Relaxed crystal structures

Cu2HgSiTe4 (I-42m), relaxed in HSEsol:
{"group": "I-42m", "cell": {"a": 6.074, "c": 11.791}, "sites": [["Hg", "2a", 0, 0, 0], ["Cu", "4d", 0, 0.5, 0.25], ["Si", "2b", 0, 0, 0.5], ["Te", "8i", 0.2704, 0.2704, 0.1336]]}

CuAuAl2Te4 (I-42m), relaxed in r2SCAN:
{"group": "I-42m", "cell": {"a": 6.089, "c": 12.343}, "sites": [["Cu", "2a", 0, 0, 0], ["Al", "4d", 0, 0.5, 0.25], ["Au", "2b", 0, 0, 0.5], ["Te", "8i", 0.2386, 0.2386, 0.1241]]}

Cu2HgTiSe4 (I-42m), relaxed in r2SCAN:
{"group": "I-42m", "cell": {"a": 5.76, "c": 11.253}, "sites": [["Hg", "2a", 0, 0, 0], ["Cu", "4d", 0, 0.5, 0.25], ["Ti", "2b", 0, 0, 0.5], ["Se", "8i", 0.2697, 0.2697, 0.1357]]}

Cu2HgSiTe4 (Pmn21), relaxed in r2SCAN:
{"group": "Pmn2_1", "cell": {"a": 8.62, "b": 7.337, "c": 7.06}, "sites": [["Cu", "4b", 0.2514, 0.3281, 0], ["Hg", "2a", 0, 0.8473, 0.0018], ["Si", "2a", 0, 0.1741, 0.4957], ["Te", "2a", 0, 0.8391, 0.4021], ["Te", "2a", 0, 0.2059, 0.8564], ["Te", "4b", 0.2327, 0.3455, 0.3633]]}
